Relaxed crystal structures

BaDy2MnO5 (Pnma), relaxed in r2SCAN+U:
{"group": "Pnma", "cell": {"a": 12.4, "b": 5.75, "c": 7.126}, "sites": [["Ba", "4c", 0.1006, 0.25, 0.0819], ["Dy", "4c", 0.2066, 0.25, 0.6243], ["Dy", "4c", 0.4257, 0.25, 0.9012], ["Mn", "4c", 0.3479, 0.25, 0.3087], ["O", "4c", 0.3989, 0.25, 0.5786], ["O", "8d", 0.0649, 0.4991, 0.6639], ["O", "8d", 0.2243, -0.0007, 0.3624]]}
